Relaxed crystal structures

Pb2Bi2O4Se (I4/mmm), relaxed in r2SCAN+rVV10:
{"group": "I4/mmm", "cell": {"a": 3.913, "c": 22.38}, "sites": [["Se", "2a", 0, 0, 0], ["Bi", "4e", 0, 0, 0.4204], ["O", "8g", 0, 0.5, 0.1356], ["Pb", "4e", 0, 0, 0.1893]]}

Sr2Bi2O4Se (I4/mmm), relaxed in r2SCAN+rVV10:
{"group": "I4/mmm", "cell": {"a": 3.949, "c": 22.657}, "sites": [["Se", "2a", 0, 0, 0], ["Sr", "4e", 0, 0, 0.421], ["O", "8g", 0, 0.5, 0.1474], ["Bi", "4e", 0, 0, 0.1883]]}

Pb2Bi2O4Te (I4/mmm), relaxed in r2SCAN+rVV10:
{"group": "I4/mmm", "cell": {"a": 3.978, "c": 22.633}, "sites": [["Te", "2a", 0, 0, 0], ["Bi", "4e", 0, 0, 0.4143], ["O", "8g", 0, 0.5, 0.1401], ["Pb", "4e", 0, 0, 0.1921]]}

PbBiCuO2Te (P4/nmm), relaxed in r2SCAN+rVV10:
{"group": "P4/nmm", "origin": 2, "cell": {"a": 4.002, "c": 14.501}, "sites": [["Cu", "2a", 0.75, 0.25, 0], ["Te", "2c", 0.25, 0.25, 0.1183], ["Bi", "2c", 0.25, 0.25, 0.7535], ["O", "4f", 0.75, 0.25, 0.3307], ["Pb", "2c", 0.25, 0.25, 0.4114]]}

PbBiCuO2Se (P4/nmm), relaxed in r2SCAN+rVV10:
{"group": "P4/nmm", "origin": 2, "cell": {"a": 3.928, "c": 13.977}, "sites": [["Cu", "2a", 0.75, 0.25, 0], ["Se", "2c", 0.25, 0.25, 0.1101], ["Bi", "2c", 0.25, 0.25, 0.771], ["O", "4f", 0.75, 0.25, 0.3183], ["Pb", "2c", 0.25, 0.25, 0.4041]]}

AgPbBiO2Te (P4/nmm), relaxed in r2SCAN+rVV10:
{"group": "P4/nmm", "origin": 2, "cell": {"a": 4.05, "c": 14.946}, "sites": [["Ag", "2a", 0.75, 0.25, 0], ["Te", "2c", 0.25, 0.25, 0.138], ["Bi", "2c", 0.25, 0.25, 0.7425], ["O", "4f", 0.75, 0.25, 0.3386], ["Pb", "2c", 0.25, 0.25, 0.4154]]}

Pb2Bi2Cu2O4TeSe (Pmma), relaxed in r2SCAN+rVV10:
{"group": "Pmma", "cell": {"a": 5.601, "b": 5.63, "c": 14.236}, "sites": [["Cu", "4g", 0, 0.2743, 0], ["Te", "2e", 0.25, 0, 0.1127], ["Se", "2f", 0.25, 0.5, 0.8849], ["Bi", "2e", 0.25, 0, 0.7633], ["Bi", "2f", 0.25, 0.5, 0.2397], ["O", "8l", -0.0003, 0.2513, 0.3248], ["Pb", "2e", 0.25, 0, 0.4075], ["Pb", "2f", 0.25, 0.5, 0.5918]]}

CaMg4Bi2Te2 (P-3m1), relaxed in r2SCAN+rVV10:
{"group": "P-3m1", "cell": {"a": 4.694, "c": 14.722}, "sites": [["Ca", "1a", 0, 0, 0], ["Bi", "2d", "1/3", "2/3", 0.127], ["Mg", "2d", "1/3", "2/3", 0.8083], ["Mg", "2d", "1/3", "2/3", 0.3323], ["Te", "2d", "1/3", "2/3", 0.615]]}

SrPb4Bi5Cu5O10Se5 (P4/n), relaxed in r2SCAN+rVV10:
{"group": "P4/n", "origin": 2, "cell": {"a": 8.822, "c": 13.875}, "sites": [["Cu", "2a", 0.25, 0.75, 0], ["Cu", "8g", 0.4493, 0.1508, 0.0011], ["Se", "2c", 0.25, 0.25, 0.1136], ["Se", "8g", 0.6505, 0.0493, 0.1094], ["Bi", "2c", 0.25, 0.25, 0.7757], ["Bi", "8g", 0.6502, 0.0486, 0.7687], ["O", "4f", 0.25, 0.75, 0.3232], ["O", "8g", 0.4561, 0.1445, 0.3203], ["O", "8g", 0.653, 0.5505, 0.3163], ["Sr", "2c", 0.25, 0.25, 0.409], ["Pb", "8g", 0.6512, 0.0473, 0.4033]]}

BaPb4Bi5Cu5O10Se5 (P4/n), relaxed in r2SCAN+rVV10:
{"group": "P4/n", "origin": 2, "cell": {"a": 8.834, "c": 14.082}, "sites": [["Cu", "2a", 0.25, 0.75, 0], ["Cu", "8g", 0.4495, 0.1502, 0.001], ["Se", "2c", 0.25, 0.25, 0.1114], ["Se", "8g", 0.651, 0.049, 0.1076], ["Bi", "2c", 0.25, 0.25, 0.7767], ["Bi", "8g", 0.6498, 0.0477, 0.7732], ["O", "4f", 0.25, 0.75, 0.3166], ["O", "8g", 0.4571, 0.1451, 0.3137], ["O", "8g", 0.6527, 0.5504, 0.3134], ["Ba", "2c", 0.25, 0.25, 0.4179], ["Pb", "8g", 0.6513, 0.0502, 0.397]]}

SrPb4Bi5Cu5O10Se5 (P4/n), relaxed in r2SCAN:
{"group": "P4/n", "origin": 2, "cell": {"a": 8.853, "c": 14.221}, "sites": [["Cu", "2a", 0.25, 0.75, 0], ["Cu", "8g", 0.4491, 0.1509, 0.0013], ["Se", "2c", 0.25, 0.25, 0.1116], ["Se", "8g", 0.6506, 0.0491, 0.1069], ["Bi", "2c", 0.25, 0.25, 0.779], ["Bi", "8g", 0.6502, 0.0487, 0.7713], ["O", "4f", 0.25, 0.75, 0.3185], ["O", "8g", 0.456, 0.1439, 0.3158], ["O", "8g", 0.6533, 0.5503, 0.3111], ["Sr", "2c", 0.25, 0.25, 0.4016], ["Pb", "8g", 0.6516, 0.0464, 0.3964]]}

Pb2Bi2Cu2O4TeSe (P4mm), relaxed in r2SCAN+rVV10:
{"group": "P4mm", "cell": {"a": 3.966, "c": 14.237}, "sites": [["Cu", "2c", 0.5, 0, 0], ["Te", "1a", 0, 0, 0.1231], ["Bi", "1b", 0.5, 0.5, 0.2537], ["O", "2c", 0.5, 0, 0.3409], ["Pb", "1a", 0, 0, 0.4237], ["Pb", "1b", 0.5, 0.5, 0.608], ["O", "2c", 0.5, 0, 0.6918], ["Bi", "1a", 0, 0, 0.7778], ["Se", "1b", 0.5, 0.5, 0.8947]]}

Pb2Bi2Cu2O4TeSe (P4/nmm), relaxed in r2SCAN+rVV10:
{"group": "P4/nmm", "origin": 2, "cell": {"a": 3.966, "c": 28.468}, "sites": [["O", "2a", 0.75, 0.25, 0], ["Bi", "2c", 0.25, 0.25, 0.0431], ["Se", "2c", 0.25, 0.25, 0.8991], ["Cu", "4f", 0.75, 0.25, 0.1538], ["Te", "2c", 0.25, 0.25, 0.2151], ["Bi", "2c", 0.25, 0.25, 0.719], ["O", "4f", 0.75, 0.25, 0.3243], ["Pb", "2c", 0.25, 0.25, 0.366], ["Pb", "2c", 0.25, 0.25, 0.5418], ["O", "2b", 0.75, 0.25, 0.5]]}
